Relaxed surfaces of FeIr4 (I4/m)

Miller indices refer to the conventional cell with roughly a = 6.0 Å, c = 3.9 Å. A slab's termination, or an adsorbate's site, needn't be the most stable one. Unless it was free, the lattice is the bulk crystal's, which may come from another functional.

A (121) slab (8 Fe and 32 Ir atoms), relaxed in r2SCAN:
40
Lattice="7.1453 0 0 -3.0887 8.8172 0 0 0 20.9401" pbc="T T F"
Ir 5.642 0.313 7.225
Ir 3.581 2.024 7.234
Ir -1.042 2.975 7.227
Fe 1.507 3.832 7.151
Ir 4.098 4.721 7.225
Ir 2.037 6.432 7.234
Ir -2.587 7.384 7.227
Fe -0.038 8.241 7.151
Ir 1.022 1.157 7.251
Ir -0.522 5.565 7.251
Ir 3.029 3.535 9.348
Ir 1.484 7.944 9.348
Ir 2.552 0.86 9.374
Ir 5.11 1.762 9.374
Ir 0.494 2.636 9.372
Fe 5.595 4.389 9.368
Ir 1.008 5.268 9.374
Ir 3.566 6.171 9.374
Ir -1.05 7.045 9.372
Fe 4.051 8.798 9.368
Fe 4.07 0.605 11.572
Ir -0.509 1.459 11.592
Ir 2.025 2.358 11.569
Ir 4.555 3.232 11.566
Ir -0.032 4.134 11.566
Fe 2.525 5.013 11.572
Ir -2.053 5.867 11.592
Ir 0.481 6.767 11.569
Ir 3.01 7.64 11.566
Ir -1.577 8.543 11.566
Ir 5.567 0.273 13.715
Ir 3.562 2.019 13.713
Ir 6.084 2.97 13.706
Ir 1.497 3.837 13.689
Ir 4.023 4.681 13.715
Ir 2.018 6.427 13.713
Ir 4.54 7.379 13.706
Ir -0.047 8.246 13.689
Fe 1.013 1.162 13.789
Fe -0.531 5.57 13.789

A (121) slab with C added as an adsorbate (1 C, 8 Fe and 32 Ir atoms, net moment 0.1 μB), relaxed in r2SCAN with the first 20 atoms held:
41
Lattice="7.1453 0 0 -3.0887 8.8172 0 0 0 20.9401" pbc="T T F"
Fe 1.507 3.832 5.901
Fe -0.038 8.241 5.901
Ir 5.642 0.313 5.975
Ir 1.022 1.157 6.001
Ir 3.581 2.024 5.984
Ir -1.042 2.975 5.977
Ir 4.098 4.721 5.975
Ir -0.522 5.565 6.001
Ir 2.037 6.432 5.984
Ir -2.587 7.384 5.977
Ir 2.552 0.86 8.124
Ir 5.11 1.762 8.124
Ir 0.494 2.636 8.122
Ir 3.029 3.535 8.098
Fe 5.595 4.389 8.118
Ir 1.008 5.268 8.124
Ir 3.566 6.171 8.124
Ir -1.05 7.045 8.122
Ir 1.484 7.944 8.098
Fe 4.051 8.798 8.118
Fe 4.069 0.603 10.32
Ir 2.032 2.352 10.31
Ir 4.563 3.214 10.326
Ir -0.027 4.137 10.311
Fe 2.537 5.015 10.306
Ir -2.051 5.87 10.328
Ir 0.481 6.783 10.332
Ir 3 7.653 10.314
Ir -1.561 8.545 10.311
Ir 6.63 1.467 10.352
Ir 1.51 3.84 12.431
Ir 2.027 6.387 12.445
Ir 5.651 0.263 12.544
Fe 0.956 1.192 12.525
Ir 3.527 2.107 12.547
Ir -1.031 3.015 12.453
Ir 4.037 4.704 12.475
Fe -0.525 5.555 12.549
Ir 4.527 7.36 12.47
Ir -0.113 8.17 12.514
C 4.041 0.568 13.572

A (121) slab with O added as an adsorbate (8 Fe, 32 Ir and 1 O atoms, net moment 0.8 μB), relaxed in r2SCAN with the first 20 atoms held:
41
Lattice="7.1453 0 0 -3.0887 8.8172 0 0 0 20.9401" pbc="T T F"
Fe 1.507 3.832 5.901
Fe -0.038 8.241 5.901
Ir 5.642 0.313 5.975
Ir 1.022 1.157 6.001
Ir 3.581 2.024 5.984
Ir -1.042 2.975 5.977
Ir 4.098 4.721 5.975
Ir -0.522 5.565 6.001
Ir 2.037 6.432 5.984
Ir -2.587 7.384 5.977
Ir 2.552 0.86 8.124
Ir 5.11 1.762 8.124
Ir 0.494 2.636 8.122
Ir 3.029 3.535 8.098
Fe 5.595 4.389 8.118
Ir 1.008 5.268 8.124
Ir 3.566 6.171 8.124
Ir -1.05 7.045 8.122
Ir 1.484 7.944 8.098
Fe 4.051 8.798 8.118
Fe 4.084 0.615 10.321
Ir 6.633 1.454 10.34
Ir 2.033 2.36 10.316
Ir 4.571 3.242 10.305
Ir -0.029 4.135 10.31
Fe 2.532 5.021 10.312
Ir 5.08 5.891 10.341
Ir 0.49 6.774 10.312
Ir 3.013 7.646 10.302
Ir -1.583 8.538 10.313
Ir 1.515 3.822 12.433
Ir 0.013 8.264 12.411
Ir 5.543 0.329 12.531
Ir 3.569 2.038 12.455
Ir -1.059 3.032 12.452
Ir 4.023 4.72 12.455
Fe -0.539 5.613 12.536
Ir 1.967 6.391 12.452
Ir -2.554 7.321 12.507
Fe 1.069 1.221 12.604
O 0.033 0.038 13.704

A (121) slab with O added as an adsorbate (8 Fe, 32 Ir and 1 O atoms, net moment 0.2 μB), relaxed in r2SCAN with the first 20 atoms held:
41
Lattice="7.1453 0 0 -3.0887 8.8172 0 0 0 20.9401" pbc="T T F"
Fe 1.507 3.832 5.901
Fe -0.038 8.241 5.901
Ir 5.642 0.313 5.975
Ir 1.022 1.157 6.001
Ir 3.581 2.024 5.984
Ir -1.042 2.975 5.977
Ir 4.098 4.721 5.975
Ir -0.522 5.565 6.001
Ir 2.037 6.432 5.984
Ir -2.587 7.384 5.977
Ir 2.552 0.86 8.124
Ir 5.11 1.762 8.124
Ir 0.494 2.636 8.122
Ir 3.029 3.535 8.098
Fe 5.595 4.389 8.118
Ir 1.008 5.268 8.124
Ir 3.566 6.171 8.124
Ir -1.05 7.045 8.122
Ir 1.484 7.944 8.098
Fe 4.051 8.798 8.118
Fe 4.068 0.606 10.305
Ir -0.511 1.481 10.34
Ir 2.022 2.383 10.329
Ir 4.566 3.239 10.3
Ir -0.032 4.133 10.297
Fe 2.51 5.011 10.331
Ir -2.052 5.87 10.345
Ir 0.478 6.767 10.317
Ir 3.005 7.644 10.303
Ir -1.574 8.54 10.308
Ir 3.96 4.686 12.428
Ir -0.047 8.261 12.429
Ir 5.556 0.281 12.46
Fe 1.024 1.107 12.523
Ir 3.579 2.027 12.456
Ir 6.059 2.908 12.526
Ir 1.529 3.791 12.532
Ir 2.034 6.47 12.454
Ir 4.535 7.379 12.452
Fe -0.58 5.664 12.594
O -0.076 4.149 13.696
